Relaxed surfaces of YIr2Cs3Te6 (C2/m)

Miller indices refer to the conventional cell with roughly a = 7.2 Å, b = 12.5 Å, c = 9.0 Å, beta = 105.5°. A slab's termination, or an adsorbate's site, needn't be the most stable one. Unless it was free, the lattice is the bulk crystal's, which may come from another functional.

A (131) slab (12 Cs, 8 Ir, 24 Te and 4 Y atoms), relaxed in r2SCAN with the first 24 atoms held:
48
Lattice="10.8534 0 0 4.9131 11.7182 0 0 0 26.9042" pbc="T T F"
Te 10.222 2.798 11.396
Te 13.308 10.215 11.386
Cs 3.007 3.387 11.747
Te 11.602 6.574 11.729
Y 7.531 1.392 11.854
Ir 9.169 5.298 11.854
Cs 4.561 7.251 11.854
Ir 10.806 9.204 11.855
Te 8.374 7.928 11.979
Cs 6.116 11.115 11.961
Te 6.667 4.287 12.323
Te 9.753 11.703 12.312
Te 9.191 5.052 14.582
Te 11.018 9.353 14.592
Te 7.484 1.411 14.925
Cs 14.655 9.942 14.943
Ir 5.052 0.135 15.05
Cs 11.297 2.088 15.05
Ir 6.689 4.04 15.05
Y 8.327 7.947 15.05
Te 4.256 2.765 15.175
Cs 12.852 5.952 15.157
Te 5.636 6.54 15.508
Te 7.463 10.841 15.518
Cs 3.701 0.683 7.766
Cs 5.201 4.665 7.907
Te 12.354 3.698 8.187
Te 14.224 8.042 8.249
Cs 7.188 8.496 8.29
Te 10.714 0.066 8.49
Te 7.558 1.383 8.773
Y 11.592 6.581 8.837
Ir 13.282 10.538 8.85
Ir 9.944 2.61 8.853
Te 8.86 5.124 9.097
Te 10.741 9.541 9.092
Te 6.999 4.214 17.808
Te 10.03 11.516 17.812
Y 4.266 2.757 18.067
Ir 5.914 6.728 18.051
Te 8.3 7.955 18.131
Ir 7.489 10.519 18.054
Te 5.144 9.272 18.414
Cs 8.67 0.842 18.614
Te 1.634 1.296 18.655
Te 3.504 5.64 18.717
Cs 10.657 4.674 18.997
Cs 12.157 8.655 19.138

A (10-1) slab (12 Cs, 8 Ir, 24 Te and 4 Y atoms), relaxed in r2SCAN with the first 24 atoms held:
48
Lattice="9.9755 0 0 0 12.708 0 0 0 26.9363" pbc="T T F"
Te 9.822 4.016 11.396
Te 9.822 8.692 11.396
Te 0.052 0 11.715
Cs 6.769 1.976 11.865
Ir 1.781 2.119 11.865
Y 1.781 6.354 11.865
Cs 6.769 6.354 11.865
Ir 1.781 10.59 11.865
Cs 6.769 10.732 11.865
Te 3.511 0 12.015
Te 3.716 4.016 12.334
Te 3.716 8.692 12.334
Te 1.628 2.338 14.602
Te 1.628 10.37 14.602
Te 1.833 6.354 14.922
Y 3.563 0 15.071
Cs 8.551 0 15.071
Ir 3.563 4.235 15.071
Cs 8.551 4.378 15.071
Cs 8.551 8.33 15.071
Ir 3.563 8.473 15.071
Te 5.292 6.354 15.221
Te 5.497 2.338 15.54
Te 5.497 10.37 15.54
Cs 4.99 4.351 7.907
Cs 4.99 8.357 7.907
Cs 4.941 0 8.259
Te 8.151 2.359 8.26
Te 8.151 10.349 8.26
Te 8.322 6.354 8.436
Y 0.026 0 8.819
Te 1.735 6.354 8.783
Ir 0.011 4.296 8.853
Ir 0.011 8.412 8.853
Te 1.98 2.386 9.107
Te 1.98 10.322 9.107
Te 3.364 3.968 17.829
Te 3.364 8.74 17.829
Ir 5.333 2.058 18.083
Y 5.318 6.354 18.117
Ir 5.333 10.65 18.083
Te 3.609 0 18.153
Te 6.997 0 18.5
Te 7.168 3.995 18.677
Cs 0.403 6.354 18.677
Te 7.168 8.713 18.677
Cs 0.354 2.003 19.029
Cs 0.354 10.705 19.029

A (001) slab (18 Cs, 12 Ir, 36 Te and 6 Y atoms), relaxed in r2SCAN with the first 30 atoms held:
72
Lattice="7.3358 0 0 0 12.708 0 0 0 42.54" pbc="T T F"
Cs 0.069 0 16.91
Cs 3.736 1.976 16.91
Cs 0.069 4.378 16.91
Cs 3.736 6.354 16.91
Cs 0.069 8.33 16.91
Cs 3.736 10.732 16.91
Te 2.285 0 19.831
Te 6.331 2.338 19.807
Te 2.663 4.016 19.807
Te 5.953 6.354 19.831
Te 2.663 8.692 19.807
Te 6.331 10.37 19.807
Y 4.982 0 21.27
Ir 1.314 2.119 21.27
Ir 4.982 4.235 21.27
Y 1.314 6.354 21.27
Ir 4.982 8.473 21.27
Ir 1.314 10.59 21.27
Te 0.343 0 22.709
Te 3.633 2.338 22.734
Te 7.3 4.016 22.734
Te 4.011 6.354 22.709
Te 7.3 8.692 22.734
Te 3.633 10.37 22.734
Cs 2.559 0 25.63
Cs 6.227 1.976 25.63
Cs 2.559 4.378 25.63
Cs 6.227 6.354 25.63
Cs 2.559 8.33 25.63
Cs 6.227 10.732 25.63
Cs 1.424 2.156 8.636
Cs 6.077 6.354 8.639
Cs 1.424 10.552 8.636
Te 3.983 2.448 11.018
Te 3.281 6.354 10.972
Te 3.983 10.26 11.018
Te 7.137 0 11.084
Te 0.156 4.111 11.222
Te 0.156 8.597 11.222
Y 2.679 0 12.422
Ir 2.514 4.258 12.542
Ir 2.514 8.45 12.542
Ir 6.214 2.124 12.564
Y 5.816 6.354 12.643
Ir 6.214 10.584 12.564
Te 1.431 6.354 13.937
Te 5.243 0 13.999
Te 1.229 2.28 13.972
Te 1.229 10.428 13.972
Te 4.81 3.945 14.076
Te 4.81 8.763 14.076
Te 1.486 2.409 28.464
Te 1.053 6.354 28.541
Te 1.486 10.299 28.464
Te 4.865 0 28.603
Te 5.067 4.074 28.568
Te 5.067 8.634 28.568
Y 0.48 0 29.897
Ir 3.782 2.096 29.998
Ir 0.082 4.23 29.976
Ir 0.082 8.478 29.976
Ir 3.782 10.612 29.998
Y 3.617 6.354 30.118
Te 6.14 2.243 31.318
Te 6.14 10.465 31.318
Te 2.313 3.906 31.522
Te 6.495 6.354 31.456
Te 2.313 8.802 31.522
Te 3.015 0 31.568
Cs 0.219 0 33.901
Cs 4.872 4.198 33.904
Cs 4.872 8.51 33.904

A (131) slab (18 Cs, 12 Ir, 36 Te and 6 Y atoms), relaxed in r2SCAN with the first 24 atoms held:
72
Lattice="10.8534 0 0 4.9131 11.7182 0 0 0 33.2958" pbc="T T F"
Te 9.191 5.052 14.582
Te 11.018 9.353 14.592
Te 7.484 1.411 14.925
Cs 14.655 9.942 14.943
Ir 5.052 0.135 15.05
Cs 11.297 2.088 15.05
Ir 6.689 4.04 15.05
Y 8.327 7.947 15.05
Te 4.256 2.765 15.175
Cs 12.852 5.952 15.157
Te 5.636 6.54 15.508
Te 7.463 10.841 15.518
Te 6.9 4.19 17.788
Te 9.986 11.607 17.777
Cs 10.538 4.779 18.139
Te 8.28 7.965 18.121
Y 4.209 2.783 18.246
Ir 5.847 6.69 18.245
Cs 12.092 8.643 18.246
Ir 7.484 10.595 18.246
Cs 8.734 0.788 18.353
Te 5.052 9.32 18.371
Te 1.518 1.377 18.704
Te 3.345 5.678 18.714
Cs 3.635 0.749 7.797
Cs 5.095 4.797 7.813
Te 12.263 3.786 8.214
Te 14.131 8.144 8.334
Cs 7.134 8.568 8.29
Te 10.65 0.149 8.578
Te 7.494 1.471 8.745
Ir 9.884 2.693 8.954
Y 11.502 6.651 9.023
Ir 13.221 10.623 8.993
Te 8.783 5.192 9.145
Te 10.688 9.61 9.154
Te 10.197 2.933 11.517
Te 13.223 10.156 11.539
Cs 3.16 3.274 11.557
Y 7.533 1.381 11.745
Cs 4.621 7.186 11.792
Ir 9.121 5.354 11.883
Te 11.561 6.59 11.902
Ir 10.751 9.21 11.886
Cs 6.121 11.138 11.902
Te 8.29 7.986 11.962
Te 6.673 4.258 12.321
Te 9.758 11.709 12.316
Te 5.863 6.472 20.975
Te 7.691 10.739 20.98
Te 4.246 2.744 21.334
Ir 1.785 1.521 21.41
Te 11.828 4.14 21.394
Ir 3.415 5.376 21.413
Cs 11.329 11.31 21.394
Cs 7.915 3.544 21.504
Y 5.003 9.349 21.551
Cs 9.376 7.457 21.739
Te 10.167 0.575 21.757
Te 13.192 7.797 21.779
Te 1.848 1.12 24.142
Te 3.753 5.538 24.151
Ir 10.169 0.107 24.303
Y 11.888 4.079 24.273
Ir 13.505 8.037 24.341
Te 5.042 9.259 24.55
Te 12.74 10.581 24.718
Cs 5.402 2.162 25.006
Te 9.259 2.586 24.961
Te 11.126 6.944 25.081
Cs 7.441 5.933 25.483
Cs 8.901 9.982 25.499

A (10-1) slab (18 Cs, 12 Ir, 36 Te and 6 Y atoms), relaxed in r2SCAN with the first 24 atoms held:
72
Lattice="9.9755 0 0 0 12.708 0 0 0 33.3488" pbc="T T F"
Te 1.628 2.338 14.602
Te 1.628 10.37 14.602
Te 1.833 6.354 14.922
Y 3.563 0 15.071
Cs 8.551 0 15.071
Ir 3.563 4.235 15.071
Cs 8.551 4.378 15.071
Cs 8.551 8.33 15.071
Ir 3.563 8.473 15.071
Te 5.292 6.354 15.221
Te 5.497 2.338 15.54
Te 5.497 10.37 15.54
Te 3.409 4.016 17.809
Te 3.409 8.692 17.809
Te 3.614 0 18.128
Cs 0.356 1.976 18.278
Ir 5.344 2.119 18.278
Cs 0.356 6.354 18.278
Y 5.344 6.354 18.278
Ir 5.344 10.59 18.278
Cs 0.356 10.732 18.278
Te 7.074 0 18.427
Te 7.279 4.016 18.746
Te 7.279 8.692 18.746
Cs 5.088 4.338 7.895
Cs 5.088 8.37 7.895
Cs 5.035 0 8.226
Te 8.267 2.367 8.324
Te 8.267 10.341 8.324
Te 8.415 6.354 8.522
Te 1.827 6.354 8.752
Y 0.132 0 8.989
Ir 0.098 4.297 8.979
Ir 0.098 8.411 8.979
Te 2.063 2.392 9.166
Te 2.063 10.316 9.166
Te 9.901 3.946 11.543
Te 9.901 8.762 11.543
Cs 6.665 6.354 11.739
Cs 6.72 1.994 11.803
Y 1.809 6.354 11.758
Cs 6.72 10.714 11.803
Te 0.097 0 11.874
Ir 1.838 2.096 11.9
Ir 1.838 10.612 11.9
Te 3.601 0 11.97
Te 3.721 4.026 12.34
Te 3.721 8.682 12.34
Te 5.186 2.328 21.009
Te 5.186 10.38 21.009
Ir 7.069 4.258 21.449
Te 5.306 6.354 21.379
Ir 7.069 8.45 21.449
Cs 2.187 4.36 21.546
Te 8.81 6.354 21.474
Cs 2.187 8.348 21.546
Cs 2.242 0 21.609
Y 7.098 0 21.591
Te 8.982 2.408 21.806
Te 8.982 10.3 21.806
Te 6.844 3.962 24.183
Te 6.844 8.746 24.183
Ir 8.809 2.057 24.37
Y 8.775 6.354 24.36
Ir 8.809 10.651 24.37
Te 7.08 0 24.597
Te 0.492 0 24.827
Te 0.64 3.987 25.025
Te 0.64 8.721 25.025
Cs 3.872 6.354 25.123
Cs 3.819 2.016 25.453
Cs 3.819 10.692 25.453
